Relaxed structures: Pm-3m SrTiO3(100) on P42/ncm AuBr(001)

5 cells of SrTiO3(100) on 4 of AuBr(001), with [02-1] along [100]; the film is strained by −4.1% and −4.1% in the plane and +3.0% along its normal. The learned potential PET-MAD placed the film on the substrate, for up to three pairs of terminations. DFT then relaxed up to 6 Å on each side of the interface, with the rest of the substrate held and the rest of the film rigid, and the same atoms of each slab alone.

The interface (24 Au, 24 Br, 75 O, 25 Sr and 25 Ti atoms), relaxed in r2SCAN+rVV10:
173
Lattice="8.3673 0 0 0 8.3673 0 0 0 51.2" pbc="T T F"
Br 0.002 2.089 6.832
Br 4.186 2.089 6.832
Br 0.002 6.273 6.832
Br 4.186 6.273 6.832
Au 1.048 1.041 8.825
Au 5.231 1.041 8.825
Au 3.141 3.131 8.827
Au 7.325 3.131 8.827
Au 1.048 5.225 8.825
Au 5.231 5.225 8.825
Au 3.141 7.314 8.827
Au 7.325 7.314 8.827
Br 2.095 4.176 10.811
Br 6.278 4.176 10.811
Br 2.095 8.36 10.811
Br 6.278 8.36 10.811
Br 0 2.092 13.114
Br 4.184 2.092 13.114
Br 0 6.276 13.114
Br 4.184 6.276 13.114
Au 3.138 1.046 15.1
Au 7.321 1.046 15.1
Au 1.046 3.138 15.1
Au 5.23 3.138 15.1
Au 3.138 5.23 15.1
Au 7.321 5.23 15.1
Au 1.046 7.321 15.1
Au 5.23 7.321 15.1
Br 2.092 0 17.086
Br 6.276 0 17.086
Br 2.092 4.184 17.086
Br 6.276 4.184 17.086
Br 8.366 2.108 19.322
Br 4.184 2.089 19.382
Br 8.364 6.29 19.406
Br 4.187 6.274 19.462
Au 1.021 1.076 21.33
Au 7.327 3.144 21.331
Au 5.239 1.049 21.376
Au 3.145 3.134 21.374
Au 1.067 5.211 21.361
Au 5.29 5.192 21.404
Au 3.09 7.36 21.399
Au 7.286 7.372 21.362
Br 6.447 4.239 23.407
Br 2.256 4.308 23.374
Br 1.915 8.329 23.373
Br 6.115 8.261 23.403
O 0.725 0.625 26.295
O 4.075 2.299 26.3
O 7.425 3.97 26.293
O 2.398 5.649 26.293
O 5.751 7.314 26.292
Sr 6.588 1.476 26.419
Sr 1.558 3.118 26.429
Sr 4.895 4.808 26.424
Sr 8.261 6.481 26.406
Sr 3.254 8.16 26.433
Ti 4.075 2.299 28.248
Ti 0.727 0.622 28.253
O 4.915 0.625 28.298
O 2.402 1.458 28.302
O 8.256 2.297 28.297
O 5.747 3.139 28.3
O 3.235 3.972 28.3
Ti 7.42 3.974 28.259
O 0.726 4.809 28.297
Ti 2.398 5.645 28.251
O 6.585 5.645 28.293
O 4.075 6.482 28.295
O 1.563 7.318 28.298
Ti 5.751 7.319 28.257
O 7.423 8.153 28.297
O 0.726 0.624 30.31
Sr 6.583 1.462 30.322
O 4.075 2.298 30.312
Sr 1.566 3.134 30.323
O 7.422 3.973 30.308
Sr 4.908 4.808 30.322
O 2.401 5.646 30.31
Sr 8.26 6.483 30.323
O 5.748 7.317 30.308
Sr 3.237 8.156 30.323
Ti 0.727 0.625 32.3
O 4.911 0.625 32.3
O 2.401 1.462 32.3
Ti 4.074 2.298 32.3
O 8.258 2.298 32.3
O 5.748 3.135 32.3
O 3.237 3.972 32.3
Ti 7.421 3.972 32.3
O 0.727 4.809 32.3
Ti 2.401 5.645 32.3
O 6.584 5.645 32.3
O 4.074 6.482 32.3
O 1.564 7.319 32.3
Ti 5.748 7.319 32.3
O 7.421 8.155 32.3
O 0.727 0.625 34.309
Sr 6.584 1.462 34.309
O 4.074 2.298 34.309
Sr 1.564 3.135 34.309
O 7.421 3.972 34.309
Sr 4.911 4.809 34.309
O 2.401 5.645 34.309
Sr 8.258 6.482 34.309
O 5.748 7.319 34.309
Sr 3.237 8.155 34.309
Ti 0.727 0.625 36.318
O 4.911 0.625 36.318
O 2.401 1.462 36.318
Ti 4.074 2.298 36.318
O 8.258 2.298 36.318
O 5.748 3.135 36.318
O 3.237 3.972 36.318
Ti 7.421 3.972 36.318
O 0.727 4.809 36.318
Ti 2.401 5.645 36.318
O 6.584 5.645 36.318
O 4.074 6.482 36.318
O 1.564 7.319 36.318
Ti 5.748 7.319 36.318
O 7.421 8.155 36.318
O 0.727 0.625 38.328
Sr 6.584 1.462 38.328
O 4.074 2.298 38.328
Sr 1.564 3.135 38.328
O 7.421 3.972 38.328
Sr 4.911 4.809 38.328
O 2.401 5.645 38.328
Sr 8.258 6.482 38.328
O 5.748 7.319 38.328
Sr 3.237 8.155 38.328
Ti 0.723 0.625 40.305
O 4.916 0.626 40.328
O 2.404 1.458 40.328
Ti 4.07 2.299 40.305
O 8.263 2.3 40.328
O 5.751 3.132 40.328
O 3.243 3.973 40.328
Ti 7.417 3.972 40.305
O 0.731 4.805 40.328
Ti 2.397 5.646 40.305
O 6.59 5.647 40.328
O 4.078 6.479 40.328
O 1.569 7.32 40.328
Ti 5.744 7.319 40.305
O 7.425 8.152 40.328
O 0.728 0.624 42.324
O 4.075 2.297 42.324
O 7.422 3.971 42.324
O 2.402 5.644 42.324
O 5.749 7.318 42.324
Sr 6.586 1.462 42.406
Sr 1.565 3.135 42.406
Sr 4.912 4.809 42.406
Sr 8.259 6.482 42.406
Sr 3.239 8.155 42.406
Ti 0.728 0.623 44.209
Ti 4.075 2.297 44.209
Ti 7.422 3.97 44.209
Ti 2.402 5.644 44.209
Ti 5.749 7.317 44.209
O 4.915 0.624 44.347
O 2.404 1.461 44.335
O 8.262 2.297 44.347
O 5.751 3.135 44.335
O 3.241 3.971 44.347
O 0.731 4.808 44.335
O 6.588 5.644 44.347
O 4.077 6.482 44.335
O 1.568 7.318 44.347
O 7.424 8.155 44.335

The strained slab of Pm-3m SrTiO3(100) alone (75 O, 25 Sr and 25 Ti atoms), relaxed in r2SCAN+rVV10:
125
Lattice="8.3673 0 0 0 8.3673 0 0 0 32" pbc="T T F"
O 0.726 0.627 6.966
O 4.072 2.3 6.966
O 7.419 3.974 6.966
O 2.399 5.647 6.966
O 5.746 7.321 6.966
Sr 6.583 1.465 7.122
Sr 1.563 3.138 7.122
Sr 4.91 4.812 7.122
Sr 8.257 6.485 7.122
Sr 3.236 8.159 7.122
Ti 0.726 0.628 8.935
Ti 4.073 2.301 8.935
Ti 7.42 3.974 8.935
Ti 2.399 5.648 8.935
Ti 5.746 7.321 8.935
O 4.909 0.626 8.974
O 2.399 1.463 8.974
O 8.255 2.3 8.974
O 5.746 3.136 8.974
O 3.235 3.973 8.974
O 0.726 4.81 8.974
O 6.582 5.647 8.974
O 4.073 6.483 8.974
O 1.562 7.32 8.974
O 7.42 8.157 8.974
O 0.725 0.627 10.982
Sr 6.583 1.464 11.01
O 4.072 2.301 10.982
Sr 1.563 3.138 11.01
O 7.419 3.974 10.982
Sr 4.91 4.811 11.01
O 2.399 5.648 10.982
Sr 8.257 6.485 11.01
O 5.746 7.321 10.982
Sr 3.236 8.158 11.01
Ti 0.726 0.628 12.979
O 4.909 0.628 12.979
O 2.399 1.464 12.979
Ti 4.072 2.301 12.979
O 8.256 2.301 12.979
O 5.746 3.138 12.979
O 3.236 3.974 12.979
Ti 7.419 3.974 12.979
O 0.726 4.811 12.979
Ti 2.399 5.648 12.979
O 6.583 5.648 12.979
O 4.072 6.485 12.979
O 1.562 7.321 12.979
Ti 5.746 7.321 12.979
O 7.419 8.158 12.979
O 0.726 0.628 14.988
Sr 6.583 1.464 14.988
O 4.072 2.301 14.988
Sr 1.562 3.138 14.988
O 7.419 3.974 14.988
Sr 4.909 4.811 14.988
O 2.399 5.648 14.988
Sr 8.256 6.485 14.988
O 5.746 7.321 14.988
Sr 3.236 8.158 14.988
Ti 0.726 0.628 16.997
O 4.909 0.628 16.997
O 2.399 1.464 16.997
Ti 4.072 2.301 16.997
O 8.256 2.301 16.997
O 5.746 3.138 16.997
O 3.236 3.974 16.997
Ti 7.419 3.974 16.997
O 0.726 4.811 16.997
Ti 2.399 5.648 16.997
O 6.583 5.648 16.997
O 4.072 6.485 16.997
O 1.562 7.321 16.997
Ti 5.746 7.321 16.997
O 7.419 8.158 16.997
O 0.726 0.628 19.007
Sr 6.583 1.464 19.007
O 4.072 2.301 19.007
Sr 1.562 3.138 19.007
O 7.419 3.974 19.007
Sr 4.909 4.811 19.007
O 2.399 5.648 19.007
Sr 8.256 6.485 19.007
O 5.746 7.321 19.007
Sr 3.236 8.158 19.007
Ti 0.722 0.628 20.985
O 4.914 0.629 21.008
O 2.402 1.461 21.008
Ti 4.069 2.301 20.985
O 8.261 2.302 21.008
O 5.749 3.134 21.008
O 3.241 3.976 21.008
Ti 7.415 3.975 20.985
O 0.729 4.808 21.008
Ti 2.395 5.648 20.985
O 6.588 5.649 21.008
O 4.076 6.481 21.008
O 1.567 7.323 21.008
Ti 5.742 7.322 20.985
O 7.423 8.155 21.008
O 0.727 0.626 23.003
O 4.074 2.3 23.003
O 7.42 3.973 23.003
O 2.4 5.647 23.003
O 5.747 7.32 23.003
Sr 6.584 1.464 23.086
Sr 1.564 3.138 23.086
Sr 4.91 4.811 23.086
Sr 8.257 6.485 23.086
Sr 3.237 8.158 23.086
Ti 0.727 0.626 24.889
Ti 4.074 2.3 24.889
Ti 7.42 3.973 24.889
Ti 2.4 5.646 24.889
Ti 5.747 7.32 24.889
O 4.913 0.627 25.026
O 2.402 1.464 25.014
O 8.26 2.3 25.026
O 5.749 3.138 25.014
O 3.239 3.974 25.026
O 0.729 4.811 25.014
O 6.586 5.647 25.026
O 4.076 6.484 25.014
O 1.566 7.321 25.026
O 7.423 8.158 25.014

The interface (24 Au, 24 Br, 75 O, 25 Sr and 25 Ti atoms), relaxed in r2SCAN+rVV10:
173
Lattice="8.3673 0 0 0 8.3673 0 0 0 51.2" pbc="T T F"
Br 0.002 2.089 6.853
Br 4.186 2.089 6.853
Br 0.002 6.273 6.853
Br 4.186 6.273 6.853
Au 1.048 1.041 8.846
Au 5.231 1.041 8.846
Au 3.141 3.131 8.848
Au 7.325 3.131 8.848
Au 1.048 5.225 8.846
Au 5.231 5.225 8.846
Au 3.141 7.314 8.848
Au 7.325 7.314 8.848
Br 2.095 4.176 10.832
Br 6.278 4.176 10.832
Br 2.095 8.36 10.832
Br 6.278 8.36 10.832
Br 0 2.092 13.135
Br 4.184 2.092 13.135
Br 0 6.276 13.135
Br 4.184 6.276 13.135
Au 3.138 1.046 15.121
Au 7.321 1.046 15.121
Au 1.046 3.138 15.121
Au 5.23 3.138 15.121
Au 3.138 5.23 15.121
Au 7.321 5.23 15.121
Au 1.046 7.321 15.121
Au 5.23 7.321 15.121
Br 2.092 0 17.107
Br 6.276 0 17.107
Br 2.092 4.184 17.107
Br 6.276 4.184 17.107
Br 4.206 2.087 19.394
Br 8.357 2.1 19.394
Br 0.012 6.269 19.428
Br 4.187 6.282 19.428
Au 1.041 1.045 21.37
Au 5.238 1.053 21.396
Au 3.154 3.137 21.372
Au 7.322 3.129 21.397
Au 1.08 5.201 21.394
Au 5.241 5.223 21.402
Au 3.114 7.347 21.392
Au 7.323 7.325 21.401
Br 2.185 4.206 23.385
Br 6.375 4.258 23.394
Br 2.005 8.339 23.383
Br 6.181 8.284 23.391
O 0.401 1.249 26.219
O 3.723 2.922 26.218
O 4.585 5.435 26.237
O 7.908 7.104 26.237
O 6.246 2.086 26.304
O 2.062 6.27 26.266
O 2.909 0.407 26.391
Ti 7.097 0.419 26.392
Ti 2.061 2.085 26.411
O 1.215 3.765 26.385
Ti 5.392 3.751 26.392
O 7.083 4.59 26.402
Ti 0.384 5.449 26.427
Ti 3.739 7.089 26.427
O 5.407 7.95 26.398
Sr 4.579 1.237 28.213
Sr 7.911 2.934 28.213
Sr 2.884 4.586 28.219
Sr 6.245 6.269 28.213
Sr 1.238 7.952 28.219
O 7.143 0.42 28.293
O 2.061 2.087 28.303
O 5.346 3.751 28.293
O 0.405 5.498 28.312
O 3.72 7.039 28.312
O 2.9 0.41 30.289
Ti 7.086 0.414 30.315
O 0.392 1.246 30.328
Ti 2.061 2.086 30.322
O 6.245 2.085 30.301
O 3.731 2.923 30.329
O 1.223 3.761 30.291
Ti 5.403 3.758 30.316
O 7.083 4.588 30.275
Ti 0.387 5.438 30.324
O 4.581 5.434 30.335
O 2.061 6.269 30.334
Ti 3.735 7.101 30.324
O 7.909 7.104 30.334
O 5.407 7.949 30.276
O 7.081 0.412 32.304
Sr 4.571 1.249 32.304
O 2.061 2.086 32.304
Sr 7.918 2.922 32.304
O 5.408 3.759 32.304
Sr 2.898 4.596 32.304
O 0.388 5.432 32.304
Sr 6.245 6.269 32.304
O 3.735 7.106 32.304
Sr 1.224 7.943 32.304
O 2.898 0.412 34.314
Ti 7.081 0.412 34.314
O 0.388 1.249 34.314
Ti 2.061 2.086 34.314
O 6.245 2.086 34.314
O 3.735 2.922 34.314
O 1.224 3.759 34.314
Ti 5.408 3.759 34.314
O 7.081 4.596 34.314
Ti 0.388 5.432 34.314
O 4.571 5.432 34.314
O 2.061 6.269 34.314
Ti 3.735 7.106 34.314
O 7.918 7.106 34.314
O 5.408 7.943 34.314
O 7.081 0.412 36.323
Sr 4.571 1.249 36.323
O 2.061 2.086 36.323
Sr 7.918 2.922 36.323
O 5.408 3.759 36.323
Sr 2.898 4.596 36.323
O 0.388 5.432 36.323
Sr 6.245 6.269 36.323
O 3.735 7.106 36.323
Sr 1.224 7.943 36.323
O 2.898 0.412 38.332
Ti 7.081 0.412 38.332
O 0.388 1.249 38.332
Ti 2.061 2.086 38.332
O 6.245 2.086 38.332
O 3.735 2.922 38.332
O 1.224 3.759 38.332
Ti 5.408 3.759 38.332
O 7.081 4.596 38.332
Ti 0.388 5.432 38.332
O 4.571 5.432 38.332
O 2.061 6.269 38.332
Ti 3.735 7.106 38.332
O 7.918 7.106 38.332
O 5.408 7.943 38.332
O 7.081 0.411 40.323
Sr 4.574 1.249 40.297
O 2.061 2.085 40.323
Sr 7.921 2.923 40.297
O 5.407 3.758 40.323
Sr 2.901 4.596 40.297
O 0.387 5.431 40.323
Sr 6.248 6.27 40.297
O 3.734 7.105 40.323
Sr 1.227 7.943 40.297
O 2.894 0.409 42.336
O 0.387 1.246 42.335
O 6.241 2.082 42.336
O 3.734 2.919 42.335
O 1.22 3.756 42.336
O 7.081 4.593 42.335
O 4.567 5.429 42.336
O 2.06 6.266 42.335
O 7.914 7.103 42.336
O 5.407 7.939 42.335
Ti 7.084 0.412 42.373
Ti 2.063 2.086 42.373
Ti 5.41 3.759 42.373
Ti 0.39 5.433 42.373
Ti 3.737 7.106 42.373
Sr 4.574 1.25 44.188
Sr 7.921 2.924 44.188
Sr 2.901 4.597 44.188
Sr 6.248 6.271 44.188
Sr 1.227 7.944 44.188
O 7.081 0.41 44.34
O 2.061 2.084 44.34
O 5.408 3.757 44.34
O 0.387 5.431 44.34
O 3.734 7.104 44.34

The strained slab of Pm-3m SrTiO3(100) alone (75 O, 25 Sr and 25 Ti atoms), relaxed in r2SCAN+rVV10:
125
Lattice="8.3673 0 0 0 8.3673 0 0 0 32" pbc="T T F"
O 2.897 0.412 6.984
O 0.388 1.248 6.985
O 6.244 2.085 6.984
O 3.734 2.921 6.985
O 1.224 3.759 6.984
O 7.081 4.595 6.985
O 4.571 5.432 6.984
O 2.061 6.268 6.985
O 7.918 7.106 6.984
O 5.408 7.942 6.985
Ti 7.079 0.413 7.101
Ti 2.059 2.086 7.101
Ti 5.406 3.76 7.101
Ti 0.386 5.433 7.101
Ti 3.732 7.107 7.101
Sr 4.569 1.249 8.894
Sr 7.916 2.923 8.894
Sr 2.896 4.596 8.894
Sr 6.243 6.27 8.894
Sr 1.223 7.943 8.894
O 7.08 0.412 8.989
O 2.059 2.085 8.989
O 5.406 3.759 8.989
O 0.386 5.432 8.989
O 3.733 7.106 8.989
O 2.896 0.412 10.993
Ti 7.08 0.413 11.006
O 0.386 1.248 10.993
Ti 2.059 2.086 11.006
O 6.242 2.085 10.993
O 3.733 2.921 10.993
O 1.222 3.759 10.993
Ti 5.406 3.76 11.006
O 7.08 4.595 10.993
Ti 0.386 5.433 11.006
O 4.569 5.432 10.993
O 2.06 6.268 10.993
Ti 3.733 7.107 11.006
O 7.916 7.106 10.993
O 5.407 7.942 10.993
O 7.079 0.412 12.99
Sr 4.569 1.249 12.99
O 2.059 2.086 12.99
Sr 7.916 2.923 12.99
O 5.406 3.759 12.99
Sr 2.896 4.596 12.99
O 0.386 5.433 12.99
Sr 6.243 6.27 12.99
O 3.732 7.106 12.99
Sr 1.222 7.943 12.99
O 2.896 0.412 14.999
Ti 7.079 0.412 14.999
O 0.386 1.249 14.999
Ti 2.059 2.086 14.999
O 6.243 2.086 14.999
O 3.732 2.923 14.999
O 1.222 3.759 14.999
Ti 5.406 3.759 14.999
O 7.079 4.596 14.999
Ti 0.386 5.433 14.999
O 4.569 5.433 14.999
O 2.059 6.27 14.999
Ti 3.732 7.106 14.999
O 7.916 7.106 14.999
O 5.406 7.943 14.999
O 7.079 0.412 17.008
Sr 4.569 1.249 17.008
O 2.059 2.086 17.008
Sr 7.916 2.923 17.008
O 5.406 3.759 17.008
Sr 2.896 4.596 17.008
O 0.386 5.433 17.008
Sr 6.243 6.27 17.008
O 3.732 7.106 17.008
Sr 1.222 7.943 17.008
O 2.896 0.412 19.018
Ti 7.079 0.412 19.018
O 0.386 1.249 19.018
Ti 2.059 2.086 19.018
O 6.243 2.086 19.018
O 3.732 2.923 19.018
O 1.222 3.759 19.018
Ti 5.406 3.759 19.018
O 7.079 4.596 19.018
Ti 0.386 5.433 19.018
O 4.569 5.433 19.018
O 2.059 6.27 19.018
Ti 3.732 7.106 19.018
O 7.916 7.106 19.018
O 5.406 7.943 19.018
O 7.079 0.412 21.009
Sr 4.572 1.25 20.983
O 2.058 2.085 21.009
Sr 7.919 2.923 20.983
O 5.405 3.759 21.009
Sr 2.899 4.597 20.983
O 0.385 5.432 21.009
Sr 6.246 6.27 20.983
O 3.732 7.106 21.009
Sr 1.225 7.944 20.983
O 2.892 0.409 23.021
O 0.385 1.246 23.021
O 6.239 2.083 23.021
O 3.732 2.92 23.021
O 1.218 3.756 23.021
O 7.079 4.593 23.021
O 4.565 5.43 23.021
O 2.058 6.266 23.021
O 7.912 7.103 23.021
O 5.405 7.94 23.021
Ti 7.081 0.413 23.058
Ti 2.061 2.086 23.058
Ti 5.408 3.76 23.058
Ti 0.388 5.433 23.058
Ti 3.735 7.106 23.058
Sr 4.572 1.251 24.873
Sr 7.919 2.924 24.873
Sr 2.899 4.598 24.873
Sr 6.246 6.271 24.873
Sr 1.225 7.945 24.873
O 7.079 0.411 25.025
O 2.059 2.084 25.025
O 5.406 3.758 25.025
O 0.385 5.431 25.025
O 3.732 7.105 25.025
